Relaxed crystal structures

Sc3PbB (Pm-3m), relaxed in PBE:
{"group": "Pm-3m", "cell": {"a": 4.684}, "sites": [["Sc", "3c", 0, 0.5, 0.5], ["Pb", "1a", 0, 0, 0], ["B", "1b", 0.5, 0.5, 0.5]]}

Hf3AlN (Pm-3m), relaxed in PBE:
{"group": "Pm-3m", "cell": {"a": 4.416}, "sites": [["Hf", "3c", 0, 0.5, 0.5], ["Al", "1a", 0, 0, 0], ["N", "1b", 0.5, 0.5, 0.5]]}

Hf3ZnN (Pm-3m), relaxed in PBE:
{"group": "Pm-3m", "cell": {"a": 4.395}, "sites": [["Hf", "3c", 0, 0.5, 0.5], ["Zn", "1a", 0, 0, 0], ["N", "1b", 0.5, 0.5, 0.5]]}

Sc3IrC (Pm-3m), relaxed in PBE:
{"group": "Pm-3m", "cell": {"a": 4.413}, "sites": [["Sc", "3c", 0, 0.5, 0.5], ["Ir", "1a", 0, 0, 0], ["C", "1b", 0.5, 0.5, 0.5]]}

Sc3SiC (Pm-3m), relaxed in PBE:
{"group": "Pm-3m", "cell": {"a": 4.424}, "sites": [["Sc", "3c", 0, 0.5, 0.5], ["Si", "1a", 0, 0, 0], ["C", "1b", 0.5, 0.5, 0.5]]}

LaPt3B (Pm-3m), relaxed in PBE:
{"group": "Pm-3m", "cell": {"a": 4.427}, "sites": [["Pt", "3c", 0, 0.5, 0.5], ["La", "1a", 0, 0, 0], ["B", "1b", 0.5, 0.5, 0.5]]}

LaIr3B (Pm-3m), relaxed in PBE:
{"group": "Pm-3m", "cell": {"a": 4.307}, "sites": [["Ir", "3c", 0, 0.5, 0.5], ["La", "1a", 0, 0, 0], ["B", "1b", 0.5, 0.5, 0.5]]}

Hf3GaC (Pm-3m), relaxed in PBE:
{"group": "Pm-3m", "cell": {"a": 4.451}, "sites": [["Hf", "3c", 0, 0.5, 0.5], ["Ga", "1a", 0, 0, 0], ["C", "1b", 0.5, 0.5, 0.5]]}

Ti3InC (Pm-3m), relaxed in PBE:
{"group": "Pm-3m", "cell": {"a": 4.246}, "sites": [["Ti", "3c", 0, 0.5, 0.5], ["In", "1a", 0, 0, 0], ["C", "1b", 0.5, 0.5, 0.5]]}

Sc3SiC (P4/mbm), relaxed in PBE:
{"group": "P4/mbm", "cell": {"a": 6.251, "c": 4.432}, "sites": [["C", "2a", 0, 0, 0], ["Sc", "2b", 0, 0, 0.5], ["Sc", "4g", 0.2328, 0.7328, 0], ["Si", "2c", 0, 0.5, 0.5]]}
